Relaxed structures: Fm-3m ZrC(100) on Fm-3m NbN(100)

8 cells of ZrC(100) on 9 of NbN(100), with [010] along [011]; the film is strained by −0.7% and −0.7% in the plane and +0.4% along its normal. The learned potential PET-MAD placed the film on the substrate, for up to three pairs of terminations. DFT then relaxed up to 6 Å on each side of the interface, with the rest of the substrate held and the rest of the film rigid, and the same atoms of each slab alone.

The interface (40 C, 54 N, 54 Nb and 40 Zr atoms), relaxed in r2SCAN+rVV10:
188
Lattice="9.3429 0 0 0 9.3429 0 0 0 38.4" pbc="T T F"
N 0.008 0.002 7.609
N 3.122 0.002 7.609
N 6.237 0.002 7.609
N 0.008 3.116 7.609
N 3.122 3.116 7.609
N 6.237 3.116 7.609
N 0.008 6.23 7.609
N 3.122 6.23 7.609
N 6.237 6.23 7.609
Nb 1.563 1.558 7.884
Nb 4.677 1.558 7.884
Nb 7.792 1.558 7.884
Nb 1.563 4.672 7.884
Nb 4.677 4.672 7.884
Nb 7.792 4.672 7.884
Nb 1.563 7.786 7.884
Nb 4.677 7.786 7.884
Nb 7.792 7.786 7.884
Nb 0.001 0.001 9.807
Nb 3.115 0.001 9.807
Nb 6.229 0.001 9.807
Nb 0.001 3.116 9.807
Nb 3.115 3.116 9.807
Nb 6.229 3.116 9.807
Nb 0.001 6.23 9.807
Nb 3.115 6.23 9.807
Nb 6.229 6.23 9.807
N 1.558 1.559 9.995
N 4.673 1.559 9.995
N 7.787 1.559 9.995
N 1.558 4.673 9.995
N 4.673 4.673 9.995
N 7.787 4.673 9.995
N 1.558 7.788 9.995
N 4.673 7.788 9.995
N 7.787 7.788 9.995
N 0 0 12.16
N 3.114 0 12.16
N 6.229 0 12.16
Nb 1.557 1.557 12.16
Nb 4.671 1.557 12.16
Nb 7.786 1.557 12.16
N 0 3.114 12.16
N 3.114 3.114 12.16
N 6.229 3.114 12.16
Nb 1.557 4.671 12.16
Nb 4.671 4.671 12.16
Nb 7.786 4.671 12.16
N 0 6.229 12.16
N 3.114 6.229 12.16
N 6.229 6.229 12.16
Nb 1.557 7.786 12.16
Nb 4.671 7.786 12.16
Nb 7.786 7.786 12.16
Nb 0.038 0.16 14.308
N 1.77 1.539 14.339
N 4.621 1.671 14.292
Nb 0.012 2.895 14.31
Nb 6.309 3.059 14.273
N 1.368 4.625 14.308
N 4.847 4.681 14.328
Nb 3.095 6.008 14.289
Nb 6.455 6.203 14.299
Nb 9.176 6.239 14.332
N 4.7 7.544 14.296
N 7.787 7.968 14.31
Nb 3.302 9.272 14.282
N 7.678 1.437 14.4
Nb 3.126 3.275 14.389
N 7.868 4.518 14.45
N 1.576 7.754 14.365
Nb 6.043 9.308 14.413
Nb 4.764 7.864 16.449
Nb 4.717 1.487 16.451
N 6.237 3.086 16.488
N 0.017 3.185 16.522
Nb 1.687 4.592 16.531
Nb 4.559 4.596 16.504
N 0.097 6.163 16.541
N 3.179 6.243 16.509
N 6.131 6.191 16.512
Nb 7.783 7.675 16.537
N 0.002 9.234 16.501
N 3.097 9.334 16.459
Nb 7.853 1.525 16.645
Nb 1.504 1.555 16.557
N 3.129 2.982 16.624
N 6.311 9.336 16.636
Nb 7.78 4.728 16.679
Nb 1.593 7.713 16.666
N 4.682 1.509 18.572
Nb 6.387 3.163 18.593
N 1.66 4.567 18.626
N 4.702 7.774 18.641
Nb 2.972 9.206 18.569
Nb 9.304 3.016 18.663
N 4.634 4.588 18.671
Nb 6.29 6.053 18.67
Nb 3.068 6.275 18.686
Nb 9.23 6.265 18.677
N 7.708 7.791 18.666
Nb 0.122 9.329 18.661
N 7.739 1.411 18.824
N 1.623 1.604 18.767
N 7.909 4.646 18.977
N 1.473 7.666 18.966
Nb 6.076 0.049 19.2
Nb 3.27 2.969 19.211
C 5.898 0.263 21.236
C 3.515 2.678 21.237
C 1.183 0.289 21.442
C 5.895 4.992 21.44
C 3.534 7.278 21.436
C 8.245 2.643 21.468
C 1.193 4.986 21.522
Zr 8.22 4.955 21.482
Zr 1.212 7.309 21.476
C 8.248 7.27 21.482
Zr 3.529 0.284 21.566
Zr 8.25 0.303 21.568
Zr 1.173 2.638 21.583
Zr 5.891 2.65 21.572
Zr 3.546 5.018 21.585
Zr 5.882 7.262 21.579
Zr 1.201 0.284 23.849
C 3.545 0.296 23.756
C 8.22 0.294 23.79
C 1.208 2.636 23.802
C 5.881 2.635 23.759
Zr 1.198 4.983 23.844
C 3.543 4.974 23.802
C 8.215 4.968 23.812
C 1.212 7.309 23.808
C 5.886 7.301 23.792
Zr 8.233 7.29 23.838
Zr 5.888 0.289 23.857
Zr 3.538 2.643 23.858
Zr 8.225 2.646 23.853
Zr 5.897 4.976 23.853
Zr 3.53 7.3 23.853
C 1.21 0.298 26.177
Zr 3.546 0.298 26.177
C 5.882 0.298 26.177
Zr 8.217 0.298 26.177
Zr 1.21 2.634 26.177
C 3.546 2.634 26.177
Zr 5.882 2.634 26.177
C 8.217 2.634 26.177
C 1.21 4.969 26.177
Zr 3.546 4.969 26.177
C 5.882 4.969 26.177
Zr 8.217 4.969 26.177
Zr 1.21 7.305 26.177
C 3.546 7.305 26.177
Zr 5.882 7.305 26.177
C 8.217 7.305 26.177
Zr 1.209 0.299 28.504
C 3.543 0.297 28.541
Zr 5.88 0.299 28.504
C 8.214 0.297 28.541
C 1.207 2.633 28.541
Zr 3.545 2.635 28.504
C 5.879 2.633 28.541
Zr 8.216 2.635 28.504
Zr 1.209 4.971 28.504
C 3.543 4.968 28.541
Zr 5.88 4.971 28.504
C 8.214 4.968 28.541
C 1.207 7.304 28.541
Zr 3.545 7.306 28.504
C 5.879 7.304 28.541
Zr 8.216 7.306 28.504
Zr 3.543 0.297 30.806
Zr 8.215 0.297 30.806
Zr 1.208 2.633 30.806
Zr 5.879 2.633 30.806
Zr 3.543 4.968 30.806
Zr 8.215 4.968 30.806
Zr 1.208 7.304 30.806
Zr 5.879 7.304 30.806
C 1.211 0.296 30.881
C 5.882 0.296 30.881
C 3.546 2.632 30.881
C 8.218 2.632 30.881
C 1.211 4.968 30.881
C 5.882 4.968 30.881
C 3.546 7.303 30.881
C 8.218 7.303 30.881

The strained slab of Fm-3m ZrC(100) alone (40 C and 40 Zr atoms), relaxed in r2SCAN+rVV10:
80
Lattice="9.3429 0 0 0 9.3429 0 0 0 23.04" pbc="T T F"
C 1.253 0.352 6.828
C 5.925 0.352 6.828
C 3.589 2.687 6.828
C 8.261 2.687 6.828
C 1.253 5.023 6.828
C 5.925 5.023 6.828
C 3.589 7.359 6.828
C 8.261 7.359 6.828
Zr 3.588 0.352 6.888
Zr 8.259 0.352 6.888
Zr 1.252 2.688 6.888
Zr 5.923 2.688 6.888
Zr 3.588 5.024 6.888
Zr 8.259 5.024 6.888
Zr 1.252 7.359 6.888
Zr 5.923 7.359 6.888
C 3.588 0.352 9.141
C 8.26 0.352 9.141
C 1.252 2.688 9.141
C 5.924 2.688 9.141
C 3.588 5.024 9.141
C 8.26 5.024 9.141
C 1.252 7.36 9.141
C 5.924 7.36 9.141
Zr 1.252 0.353 9.181
Zr 5.924 0.353 9.181
Zr 3.588 2.688 9.181
Zr 8.26 2.688 9.181
Zr 1.252 5.024 9.181
Zr 5.924 5.024 9.181
Zr 3.588 7.36 9.181
Zr 8.26 7.36 9.181
C 1.253 0.353 11.521
Zr 3.588 0.353 11.521
C 5.924 0.353 11.521
Zr 8.26 0.353 11.521
Zr 1.253 2.688 11.521
C 3.588 2.688 11.521
Zr 5.924 2.688 11.521
C 8.26 2.688 11.521
C 1.253 5.024 11.521
Zr 3.588 5.024 11.521
C 5.924 5.024 11.521
Zr 8.26 5.024 11.521
Zr 1.253 7.36 11.521
C 3.588 7.36 11.521
Zr 5.924 7.36 11.521
C 8.26 7.36 11.521
Zr 1.251 0.354 13.848
Zr 5.923 0.354 13.848
Zr 3.587 2.69 13.848
Zr 8.258 2.69 13.848
Zr 1.251 5.026 13.848
Zr 5.923 5.026 13.848
Zr 3.587 7.361 13.848
Zr 8.258 7.361 13.848
C 3.585 0.352 13.885
C 8.257 0.352 13.885
C 1.25 2.688 13.885
C 5.921 2.688 13.885
C 3.585 5.023 13.885
C 8.257 5.023 13.885
C 1.25 7.359 13.885
C 5.921 7.359 13.885
Zr 3.586 0.352 16.15
Zr 8.257 0.352 16.15
Zr 1.25 2.688 16.15
Zr 5.921 2.688 16.15
Zr 3.586 5.023 16.15
Zr 8.257 5.023 16.15
Zr 1.25 7.359 16.15
Zr 5.921 7.359 16.15
C 1.253 0.351 16.226
C 5.924 0.351 16.226
C 3.589 2.687 16.226
C 8.26 2.687 16.226
C 1.253 5.022 16.226
C 5.924 5.022 16.226
C 3.589 7.358 16.226
C 8.26 7.358 16.226
